Relaxed structures from a DFT study of an O vacancy near the interface of amorphous Al2O3 on amorphous InGa3Zn2O8

They can include metastable forms and reference structures, such as a clean host or a free molecule. Learned potentials proposed many of the starting structures, and made any amorphous part.

A periodic cell (Al52Ga30In10O157Zn20, charge +2), relaxed in r2SCAN:
269
Lattice="11 0 0 0 11 0 0 0 25.3497" pbc="T T T"
Ga 8.37 3.881 0.17
Ga 2.675 6.473 0.208
O 7.791 9.348 0.185
O 0.384 9.954 0.37
In 2.555 3.477 0.453
Zn 7.234 0.245 0.622
Zn 3.703 0.365 0.716
O 6.213 6.988 0.844
Ga 9.588 9.243 0.81
O 8.943 5.573 0.883
Ga 5.586 5.2 1.03
O 3.694 5.288 1.111
O 1.432 7.579 1.076
O 5.7 3.177 1.201
In 10.877 6.161 1.277
O 0.168 1.155 1.726
O 3.056 1.977 1.746
Zn 7.964 6.984 1.733
O 8.667 3.161 1.847
O 3.393 9.825 1.881
Zn 1.543 9.372 1.964
O 8.918 10.55 2.107
O 9.832 7.869 2.155
O 6.15 0.358 2.26
Zn 10.519 2.887 2.266
O 0.641 4.456 2.356
Ga 5.932 2.126 2.65
O 6.076 5.287 2.924
Ga 10.269 0.298 3.128
Zn 7.944 4.189 3.302
O 7.471 7.98 3.311
Ga 2.787 1.991 3.535
O 0.359 9.764 3.549
In 7.266 10.004 3.466
Ga 3.934 9.989 3.594
O 4.555 2.632 3.9
O 0.809 6.774 3.887
Ga 10.471 8.057 3.887
O 7.132 2.52 4.021
Zn 4.595 4.704 4.011
Ga 1.186 4.866 4.074
O 10.018 1.841 4.199
Ga 6.719 6.63 4.217
O 2.849 0.343 4.252
O 5.477 9.793 4.505
O 1.694 2.992 4.558
O 8.138 5.518 4.687
O 2.959 5.307 4.816
O 3.052 8.809 4.922
O 8.643 10.713 4.919
Ga 8.283 1.559 5.142
Zn 1.583 10.199 5.091
O 5.298 7.127 5.239
Zn 2.221 7.12 5.25
Ga 5.439 2.484 5.581
O 9.873 8.006 5.584
Zn 10.666 2.882 5.837
O 5.771 4.291 5.752
O 0.384 4.714 5.787
Ga 4.711 8.776 5.979
O 6.618 1.171 6.123
O 8.762 2.786 6.516
Zn 4.704 5.881 6.548
Zn 10.556 6.349 6.54
In 2.359 3.856 6.556
O 3.968 2.414 6.746
In 7.678 4.811 6.666
In 9.05 9.567 6.71
O 0.561 10.278 6.663
O 4.45 10.388 6.969
O 1.393 7.126 7.066
O 6.992 9.16 7.176
Ga 6.212 10.815 7.327
O 0.901 2.462 7.438
Zn 1.481 0.597 7.715
O 9.222 5.681 7.667
Ga 0.842 8.728 7.727
O 3.502 5.096 7.811
O 6.227 6.041 7.772
O 4.183 7.988 7.769
O 8.884 0.154 8.152
O 10.114 8.627 8.36
Ga 4.393 1.898 8.453
In 8.03 2.086 8.506
O 6.069 1.115 8.701
Ga 3.806 9.753 8.66
O 7.126 3.949 8.822
Zn 2.894 6.711 8.795
O 3.091 0.696 8.862
In 6.152 7.845 8.864
O 1.996 9.423 8.915
Ga 5.416 4.809 9.016
Ga 0.359 2.716 9.237
Zn 8.858 5.026 9.424
O 9.621 3.151 9.57
O 5.41 9.68 9.645
O 0.246 0.858 9.71
O 4.501 3.27 9.678
O 1.596 3.944 9.829
Ga 9.514 7.874 9.908
Ga 9.583 10.948 9.886
O 4.824 6.279 10.022
O 7.773 7.376 10.025
Zn 1.888 0.017 10.362
O 10.022 6.222 10.513
Zn 6.241 0.207 10.579
O 8.164 0.995 10.584
O 2.003 6.947 10.553
Ga 3.066 3.337 10.841
O 9.856 9.447 10.96
In 0.75 5.375 11.231
O 2.998 9.794 11.293
O 2.437 1.729 11.483
In 9.155 2.573 11.722
Ga 4.486 6.341 11.84
Zn 7.908 6.343 11.775
Ga 2.194 8.283 11.86
O 3.521 4.668 12.048
O 5.293 1.027 12.055
O 10.992 3.527 12.08
O 8.164 4.444 12.086
O 6.121 6.91 12.432
Zn 3.663 0.147 12.524
O 10.287 1.017 12.784
Ga 1.061 1.535 12.766
Ga 9.893 9.119 12.844
O 3.489 7.471 12.953
O 8.534 7.862 12.981
O 0.651 8.332 12.978
O 0.702 5.648 13.311
Ga 6.182 1.863 13.395
O 1.954 0.04 13.474
Ga 6.774 8.266 13.55
O 8.032 2.111 13.613
O 5.986 3.679 13.645
Zn 4.099 4.105 13.773
Al 7.822 4.104 13.805
O 6.591 10.062 13.765
Al 0.179 4.067 13.867
O 1.398 2.776 14.019
Al 0.739 7.082 14.275
O 9.741 10.029 14.439
Ga 9.462 0.936 14.58
O 9.536 4.038 14.566
O 7.512 5.621 14.773
Al 3.769 7.527 14.807
O 4.222 5.721 14.979
O 5.536 1.377 15.114
O 5.792 7.635 15.083
O 3.419 9.332 15.069
Al 2.039 10.486 15.119
O 2.126 6.851 15.279
O 10.371 7.298 15.326
Al 6.504 10.863 15.307
O 3.325 3.447 15.513
Al 5.893 5.807 15.606
Al 8.808 6.508 15.698
Al 1.532 2.522 15.798
O 0.851 4.314 15.817
Al 2.558 5.16 15.832
O 8.097 0.388 15.906
O 10.577 1.925 15.86
Al 9.995 9.007 15.948
O 2.35 0.961 16.03
O 0.731 9.666 16.033
O 8.304 8.226 16.076
Al 4.838 2.718 16.161
Al 9.864 3.593 16.358
O 5.866 4.148 16.464
O 5.791 9.829 16.518
Al 6.632 8.228 16.722
Al 4.121 9.388 16.714
O 8.17 2.906 16.937
O 9.063 5.215 16.918
O 4.123 7.672 16.991
O 6.741 6.387 17.173
Al 7.388 4.457 17.345
Al 8.064 1.248 17.456
O 2.659 5.324 17.578
O 4.404 1.98 17.663
O 1.648 2.601 17.743
O 2.985 10.219 17.655
Al 1.231 9.649 17.763
Al 2.784 1.051 17.898
Al 2.962 6.993 18.123
O 10.287 9.144 18.096
O 10.424 3.505 18.176
O 1.505 7.983 18.245
O 6.634 0.672 18.322
Al 1.32 4.356 18.351
O 6.943 8.562 18.449
O 9.461 0.852 18.468
Al 0.027 1.838 18.506
O 1.008 0.251 18.564
O 0.249 5.745 18.647
Al 7.365 6.865 18.911
Al 10.855 7.465 18.948
Al 9.577 5.074 18.951
O 7.611 4.803 19.078
O 9.107 6.883 19.071
Al 5.233 1.607 19.213
Al 6.481 10.114 19.32
Al 9.554 10.281 19.322
O 4.844 9.401 19.641
O 3.5 0.981 19.67
O 3.625 6.798 19.731
O 2.061 4.257 20.055
O 6.125 6.501 20.139
O 0.586 1.957 20.221
O 6.055 2.958 20.155
O 8.047 10.086 20.198
Al 1.099 0.213 20.457
Al 6.293 4.742 20.52
O 5.827 0.503 20.628
Al 5.02 7.878 20.602
O 2.21 9.796 20.593
O 9.88 4.714 20.692
O 0.259 7.551 20.677
O 10.538 10.408 20.745
Al 3.893 10.519 20.663
Al 3.079 5.533 20.81
Al 1.45 3.056 21.226
Al 6.689 1.849 21.478
O 4.509 4.683 21.474
Al 0.164 5.851 21.499
Al 1.806 8.202 21.5
O 6.273 8.658 21.716
O 3.688 8.193 21.833
O 1.912 6.305 21.881
Al 7.69 9.602 21.86
O 8.366 2.348 22.015
O 7.298 4.875 22.053
O 2.817 2.44 22.222
Al 8.993 4.203 22.165
O 1.096 0.484 22.271
O 0.606 4.052 22.379
Al 10.704 10.265 22.549
O 4.009 10.931 22.496
Al 4.249 3.369 22.639
O 9.193 9.11 22.652
O 9.974 6.042 22.808
O 7.22 0.094 22.888
O 5.733 2.427 22.86
O 0.883 8.938 22.978
Al 2.578 0.84 23.054
Al 9.339 7.516 23.444
Al 4.251 7.953 23.44
Al 8.551 1.349 23.502
Al 6.637 5.742 23.458
Al 5.485 10.778 23.491
O 5.094 6.472 23.706
O 10.062 0.483 23.931
O 7.668 7.13 23.869
O 9.443 3.774 23.962
Al 0.218 4.064 24.056
O 5.341 9.15 24.236
O 4.106 3.407 24.403
O 2.768 7.884 24.415
O 2.235 0.558 24.743
Al 1.017 8.506 24.697
Al 5.788 2.609 24.765
O 6.684 4.502 24.791
O 7.637 1.947 24.917
O 10.294 7.846 24.9
Al 6.628 8.133 24.922
O 5.295 0.794 24.953
O 0.731 2.667 25.004
O 1.235 5.235 25.04
Al 0.497 0.844 25.289

A periodic cell (Al52Ga30In10O157Zn20, charge +1, net moment 1 μB), relaxed in r2SCAN:
269
Lattice="11 0 0 0 11 0 0 0 25.3497" pbc="T T T"
Ga 8.421 3.959 0.269
O 7.842 9.382 0.338
O 0.325 9.917 0.328
In 2.482 3.878 0.447
Zn 3.587 0.568 0.726
Ga 3.483 7.349 0.743
Zn 7.612 0.356 0.757
Ga 9.606 9.105 0.941
Ga 5.439 4.887 0.997
O 3.703 5.521 1.12
O 5.759 3.046 1.213
O 9.062 5.48 1.176
In 0.07 6.211 1.201
O 1.646 7.713 1.151
O 5.322 7.76 1.263
O 8.983 2.822 1.61
O 3.026 2.252 1.652
Zn 10.928 2.91 1.71
O 0.395 1.04 1.779
O 3.367 9.919 1.796
Zn 1.48 9.605 1.949
O 9.061 10.592 2.138
O 6.292 0.319 2.212
O 0.894 4.492 2.273
O 9.997 7.815 2.298
Ga 6.043 2.048 2.692
O 6.006 5.465 2.686
Zn 8.495 6.354 2.839
Ga 5.782 7.297 3.118
O 7.46 7.945 3.144
Ga 10.351 0.419 3.188
Zn 8.76 3.593 3.342
Ga 2.847 2.106 3.447
In 7.418 9.982 3.441
Ga 3.939 10.065 3.505
O 0.441 9.869 3.619
O 4.659 2.624 3.87
O 1.021 6.773 3.914
O 7.295 2.439 3.967
Zn 4.8 4.716 4.003
Ga 10.757 8.107 3.958
Ga 1.308 4.862 4.058
O 2.932 0.448 4.167
O 10.003 1.914 4.274
O 5.525 9.674 4.281
O 8.774 5.176 4.354
O 1.746 3.002 4.54
O 3.097 5.257 4.821
O 5.137 7.154 4.876
O 3.065 8.908 4.864
O 8.727 10.687 4.937
Zn 1.701 10.343 5.125
Ga 8.31 1.502 5.246
Zn 2.424 7.118 5.257
Ga 5.481 2.472 5.588
O 5.917 4.275 5.637
O 9.999 7.993 5.588
O 0.516 4.737 5.797
Zn 10.673 2.975 5.874
Ga 4.776 8.801 5.852
O 6.63 1.124 6.097
In 7.829 4.958 6.265
Zn 4.836 5.945 6.384
O 8.75 2.831 6.538
In 2.441 3.887 6.543
Zn 10.691 6.347 6.535
O 4.02 2.436 6.731
In 9.1 9.528 6.704
O 0.634 10.291 6.675
O 4.539 10.413 6.858
O 1.516 7.124 7.073
O 7.029 9.125 7.075
O 0.93 2.516 7.434
Ga 6.293 10.792 7.386
O 9.238 5.695 7.53
O 6.342 6.03 7.603
O 4.285 7.976 7.596
Zn 1.465 0.666 7.697
O 3.676 5.126 7.745
Ga 0.915 8.73 7.708
O 8.806 0.158 8.124
Ga 4.396 1.897 8.443
O 10.186 8.646 8.358
In 8.009 2.192 8.511
Ga 3.861 9.748 8.516
O 6.087 1.158 8.686
Zn 2.95 6.727 8.74
In 6.216 7.816 8.741
O 3.112 0.649 8.796
Ga 5.412 4.828 8.896
O 2.115 9.303 8.923
O 7.099 4.006 9.03
Ga 0.357 2.739 9.225
Zn 8.769 5.101 9.291
O 5.484 9.707 9.489
O 9.63 3.197 9.556
O 4.47 3.278 9.64
O 0.261 0.846 9.657
O 1.605 3.958 9.819
Ga 9.567 10.97 9.841
O 4.846 6.326 9.926
Ga 9.545 7.882 9.891
O 7.801 7.354 9.963
Zn 1.919 10.973 10.301
O 10.035 6.204 10.426
Zn 6.243 0.23 10.546
O 8.166 1.02 10.572
O 2.062 6.91 10.564
Ga 3.07 3.336 10.824
O 9.845 9.463 10.937
In 0.738 5.372 11.205
O 2.997 9.796 11.32
O 2.429 1.721 11.461
In 9.136 2.604 11.691
Zn 7.891 6.326 11.725
Ga 4.472 6.354 11.753
Ga 2.197 8.271 11.85
O 5.292 1.015 12.046
O 3.55 4.67 12.023
O 10.997 3.51 12.069
O 8.181 4.46 12.132
O 6.106 6.904 12.388
Zn 3.636 0.173 12.519
Ga 1.04 1.542 12.738
O 10.263 1.03 12.775
Ga 9.875 9.117 12.81
O 3.493 7.452 12.94
O 8.518 7.856 12.946
O 0.637 8.321 12.967
O 0.671 5.633 13.299
Ga 6.171 1.857 13.39
O 1.928 0.053 13.481
Ga 6.755 8.246 13.523
O 8.017 2.103 13.621
O 5.977 3.669 13.669
Zn 4.095 4.123 13.759
Al 7.814 4.094 13.824
O 6.574 10.039 13.77
Al 0.155 4.051 13.854
O 1.366 2.76 14.026
Al 0.714 7.066 14.26
O 9.716 10.024 14.409
Ga 9.439 0.938 14.56
O 9.524 4.022 14.585
O 7.497 5.611 14.788
Al 3.746 7.504 14.78
O 4.202 5.706 14.999
O 5.517 1.363 15.111
O 5.769 7.619 15.072
O 3.367 9.304 15.074
Al 1.998 10.475 15.115
O 2.102 6.825 15.265
O 10.344 7.285 15.316
Al 6.483 10.849 15.304
O 3.303 3.431 15.507
Al 5.875 5.791 15.612
Al 8.786 6.493 15.717
Al 1.5 2.5 15.803
O 0.825 4.292 15.836
Al 2.531 5.136 15.838
O 8.081 0.363 15.91
O 10.552 1.901 15.875
Al 9.959 9.001 15.904
O 2.32 0.939 16.045
O 0.683 9.664 16.045
O 8.282 8.22 16.076
Al 4.815 2.703 16.157
Al 9.856 3.576 16.371
O 5.847 4.131 16.477
O 5.749 9.819 16.51
Al 6.599 8.222 16.711
Al 4.079 9.367 16.71
O 9.043 5.194 16.934
O 8.156 2.884 16.955
O 4.107 7.657 17.015
O 6.724 6.381 17.169
Al 7.366 4.43 17.364
Al 8.055 1.221 17.463
O 2.626 5.302 17.587
O 4.379 1.963 17.663
O 2.954 10.194 17.674
O 1.619 2.577 17.761
Al 1.184 9.632 17.778
Al 2.753 1.031 17.908
Al 2.929 6.972 18.125
O 10.4 3.484 18.203
O 1.47 7.959 18.236
O 10.268 9.134 18.153
O 6.616 0.661 18.329
Al 1.295 4.332 18.379
O 6.912 8.562 18.438
O 9.426 0.819 18.513
Al 10.999 1.813 18.54
O 0.98 0.228 18.594
O 0.225 5.725 18.687
Al 7.331 6.856 18.898
Al 9.54 5.064 18.962
Al 10.824 7.456 18.959
O 7.578 4.79 19.094
O 9.073 6.875 19.053
Al 5.202 1.612 19.219
Al 6.458 10.108 19.324
Al 9.504 10.242 19.377
O 3.47 0.973 19.677
O 3.563 6.774 19.743
O 4.842 9.379 19.702
O 2.044 4.216 20.083
O 6.073 6.486 20.103
O 5.984 2.98 20.187
O 0.563 1.927 20.253
O 7.991 10.006 20.257
Al 1.056 0.175 20.488
O 5.795 0.51 20.617
Al 6.237 4.761 20.574
Al 4.971 7.831 20.612
O 2.19 9.764 20.615
O 9.792 4.749 20.711
O 0.202 7.567 20.692
Al 3.862 10.517 20.666
Al 3.007 5.528 20.843
O 10.487 10.382 20.802
Al 1.404 3.041 21.269
Al 6.631 1.851 21.494
O 4.457 4.74 21.547
Al 0.047 5.888 21.531
Al 1.769 8.17 21.533
O 6.232 8.509 21.814
O 1.81 6.273 21.894
O 3.656 8.096 21.858
Al 7.622 9.531 21.933
O 8.294 2.395 22.008
O 7.207 4.962 22.146
Al 8.909 4.273 22.2
O 1.086 0.444 22.289
O 2.777 2.478 22.324
O 0.469 3.998 22.38
O 3.994 10.909 22.487
Al 10.673 10.213 22.602
Al 4.213 3.435 22.724
O 7.172 0.109 22.844
O 9.795 6.075 22.802
O 9.131 9.066 22.76
O 5.674 2.441 22.878
O 0.868 8.88 23.018
Al 2.567 0.822 23.066
Al 4.372 8.058 23.423
Al 8.512 1.358 23.466
Al 5.46 10.856 23.533
Al 6.643 5.84 23.607
Al 9.28 7.507 23.629
O 10.017 0.484 23.905
O 9.325 3.793 23.974
O 5.137 6.593 23.976
Al 0.1 3.978 24.059
O 5.449 9.245 24.246
O 7.641 7.16 24.271
O 4.168 3.573 24.494
O 2.952 8.149 24.504
O 2.167 0.537 24.727
Al 1.142 8.47 24.743
Al 5.768 2.522 24.777
O 5.108 0.864 24.916
O 7.566 1.89 24.871
O 6.723 4.601 24.939
O 1.016 5.185 24.948
O 10.387 7.745 24.997
O 0.583 2.618 25.088
Al 6.537 8.27 25.245
Al 0.464 0.77 25.273

A periodic cell (Al52Ga30In10O157Zn20), relaxed in r2SCAN:
269
Lattice="11 0 0 0 11 0 0 0 25.3497" pbc="T T T"
Ga 8.359 3.899 0.224
O 7.862 9.358 0.224
O 0.31 9.881 0.317
In 2.497 3.838 0.382
Zn 7.521 0.296 0.706
Zn 3.619 0.603 0.71
O 5.565 7.173 0.742
Ga 5.522 5.151 0.919
Ga 9.581 9.084 0.948
O 3.669 5.396 1.114
Ga 3.419 7.277 1.057
O 5.771 3.149 1.179
O 8.887 5.467 1.173
O 1.499 7.697 1.234
In 10.921 6.168 1.264
O 8.99 2.834 1.608
O 2.98 2.25 1.67
Zn 10.936 2.877 1.717
O 0.353 0.994 1.756
O 3.368 10.009 1.836
Zn 1.479 9.655 1.932
O 8.977 10.553 2.132
O 6.245 0.346 2.194
O 0.725 4.495 2.382
O 9.819 7.789 2.363
Ga 6.052 2.101 2.619
O 6.022 5.5 2.724
Zn 8.168 6.439 2.771
Ga 5.395 7.312 3.04
O 7.08 8.03 2.955
Ga 10.286 0.383 3.151
Zn 8.681 3.754 3.239
Ga 2.81 2.118 3.464
In 7.291 9.988 3.464
O 0.373 9.836 3.59
Ga 3.919 10.161 3.564
O 7.301 2.489 3.912
O 4.656 2.562 3.856
Zn 4.818 4.624 3.901
O 1.054 6.812 3.867
Zn 2.989 7.2 3.851
Ga 10.724 8.067 3.967
Ga 1.301 4.921 4.099
O 2.794 0.472 4.202
O 10.039 1.859 4.275
O 8.697 5.3 4.298
O 5.46 9.928 4.48
O 1.758 3.044 4.593
O 3.152 5.293 4.629
O 3.015 8.93 4.827
O 8.651 10.702 4.915
O 5.195 7.271 5.042
Zn 1.594 10.272 5.111
Ga 8.327 1.56 5.18
Ga 5.476 2.494 5.566
O 5.896 4.293 5.61
O 10.045 8.028 5.645
Zn 10.714 2.967 5.828
O 0.528 4.769 5.833
Ga 4.616 8.831 5.918
O 6.666 1.211 6.114
In 7.794 5.038 6.205
Zn 4.765 5.949 6.329
O 8.77 2.909 6.462
In 2.441 3.902 6.535
Zn 10.742 6.364 6.63
O 4.037 2.453 6.735
In 9.125 9.608 6.686
O 0.606 10.29 6.708
O 4.491 10.443 6.954
O 7.091 9.207 7.208
Ga 6.268 10.835 7.311
O 0.949 2.498 7.428
O 9.167 5.788 7.494
O 6.285 6.065 7.591
O 1.306 7.062 7.557
Zn 1.514 0.638 7.729
O 3.664 5.126 7.712
O 4.201 8.051 7.725
Ga 0.851 8.764 7.827
O 8.904 0.303 8.038
Ga 4.437 1.929 8.448
In 8.027 2.226 8.426
O 10.098 8.913 8.503
Ga 3.849 9.785 8.642
O 6.111 1.151 8.677
Zn 2.902 6.726 8.709
In 6.179 7.843 8.751
O 3.133 0.746 8.875
Ga 5.415 4.858 8.863
O 7.099 4.014 8.983
O 2.042 9.508 8.958
Ga 0.355 2.757 9.203
Zn 8.762 5.137 9.243
O 9.626 3.232 9.508
O 4.494 3.316 9.641
O 5.452 9.688 9.624
O 0.259 0.892 9.699
Ga 9.608 10.926 9.748
O 1.619 3.972 9.797
O 4.845 6.316 9.925
Ga 9.493 7.921 9.933
O 7.774 7.318 9.968
Zn 1.918 0.058 10.364
O 10.07 6.244 10.359
Zn 6.292 0.227 10.537
O 8.207 0.984 10.53
O 2.153 6.938 10.644
Ga 3.083 3.36 10.811
O 9.801 9.487 10.998
In 0.766 5.427 11.152
O 2.994 9.834 11.352
O 2.455 1.773 11.524
In 9.133 2.568 11.636
Zn 7.838 6.302 11.726
Ga 4.42 6.382 11.732
Ga 2.21 8.315 11.913
O 5.326 1.031 12.034
O 10.986 3.53 11.963
O 3.531 4.684 12.032
O 8.22 4.452 12.128
O 6.074 6.897 12.389
Zn 3.686 0.189 12.534
O 10.3 1.086 12.82
Ga 1.081 1.567 12.802
Ga 9.857 9.105 12.846
O 3.508 7.479 12.98
O 8.507 7.832 12.953
O 0.641 8.334 13.002
O 0.626 5.646 13.273
Ga 6.188 1.866 13.388
O 1.976 0.089 13.514
Ga 6.742 8.234 13.521
O 8.034 2.111 13.605
O 5.994 3.678 13.654
Al 0.066 4.052 13.681
Zn 4.117 4.148 13.758
Al 7.833 4.086 13.819
O 6.58 10.032 13.76
O 1.303 2.858 14.065
Al 0.719 7.055 14.273
O 9.731 10.023 14.434
Ga 9.46 0.942 14.579
O 9.557 4.021 14.588
O 7.519 5.604 14.779
Al 3.763 7.499 14.814
O 4.228 5.705 15.017
O 5.529 1.358 15.098
O 5.791 7.613 15.081
O 3.389 9.303 15.086
Al 2.03 10.481 15.142
O 2.112 6.789 15.262
O 10.357 7.281 15.332
Al 6.499 10.842 15.296
O 3.32 3.429 15.497
Al 5.903 5.787 15.616
Al 8.794 6.494 15.729
Al 1.487 2.512 15.839
O 8.09 0.37 15.901
O 10.573 1.898 15.885
Al 2.578 5.129 15.884
Al 9.983 8.997 15.946
O 2.334 0.96 16.043
O 0.711 9.661 16.044
O 0.884 4.278 16.113
O 8.299 8.22 16.084
Al 4.826 2.695 16.156
Al 9.89 3.571 16.39
O 5.869 4.119 16.466
O 5.777 9.809 16.503
Al 6.625 8.216 16.728
Al 4.11 9.368 16.723
O 8.171 2.864 16.944
O 9.052 5.179 16.924
O 4.122 7.658 17.013
O 6.749 6.373 17.166
Al 7.389 4.409 17.355
Al 8.063 1.204 17.472
O 2.72 5.314 17.627
O 4.404 1.945 17.657
O 2.965 10.201 17.651
O 1.636 2.528 17.809
Al 1.211 9.621 17.778
Al 2.776 1.028 17.923
O 10.278 9.11 18.111
O 10.393 3.456 18.221
Al 1.268 4.344 18.241
Al 2.968 6.986 18.163
O 1.498 7.957 18.236
O 6.633 0.61 18.326
O 9.454 0.807 18.493
O 6.934 8.541 18.454
O 0.984 0.195 18.61
Al 0.02 1.8 18.567
O 0.209 5.735 18.576
Al 7.34 6.838 18.925
Al 9.561 5.054 18.96
Al 10.847 7.433 18.956
O 7.601 4.775 19.077
O 9.085 6.865 19.09
Al 5.238 1.554 19.207
Al 6.476 10.062 19.379
Al 9.554 10.237 19.355
O 3.507 0.933 19.67
O 4.831 9.344 19.679
O 3.553 6.813 19.8
O 1.957 4.246 20.04
O 6.066 2.906 20.128
O 6.055 6.44 20.089
O 8.055 10.052 20.233
O 0.554 1.878 20.284
Al 1.075 0.135 20.501
Al 6.241 4.697 20.513
O 5.823 0.458 20.623
O 2.204 9.733 20.607
O 9.871 4.701 20.688
O 0.284 7.491 20.681
Al 5.001 7.822 20.668
Al 3.878 10.472 20.681
Al 3.02 5.478 20.8
O 10.528 10.308 20.794
Al 1.398 3.042 21.231
O 4.457 4.59 21.376
Al 6.67 1.81 21.477
Al 0.134 5.823 21.544
Al 1.829 8.133 21.545
O 6.348 8.55 21.657
O 1.895 6.232 21.931
O 3.683 8.184 21.921
Al 7.707 9.544 21.9
O 8.347 2.323 21.984
O 7.275 4.868 22.028
Al 8.957 4.191 22.148
O 2.769 2.432 22.246
O 1.105 0.37 22.305
O 0.507 3.976 22.402
O 4.012 10.922 22.488
Al 4.218 3.374 22.645
Al 10.722 10.152 22.612
O 9.192 9.036 22.738
O 5.71 2.436 22.838
O 9.877 6.028 22.791
O 7.202 0.068 22.865
Al 2.578 0.812 23.061
O 0.909 8.799 23.059
Al 6.654 5.754 23.44
Al 8.531 1.327 23.473
O 5.073 6.358 23.465
Al 4.275 7.875 23.522
Al 5.469 10.767 23.525
Al 9.321 7.458 23.575
O 10.038 0.455 23.904
O 9.321 3.756 23.947
Al 0.083 3.971 24.074
O 7.649 7.091 24.071
O 5.441 9.118 24.175
O 4.104 3.452 24.408
O 2.18 0.534 24.728
O 2.95 7.977 24.686
Al 5.76 2.556 24.752
O 6.692 4.551 24.809
Al 1.131 8.366 24.804
O 5.177 0.825 24.908
O 7.583 1.892 24.87
O 0.944 5.163 25.028
O 10.334 7.699 25.022
O 0.586 2.595 25.082
Al 6.644 8.181 25.09
Al 0.459 0.741 25.25
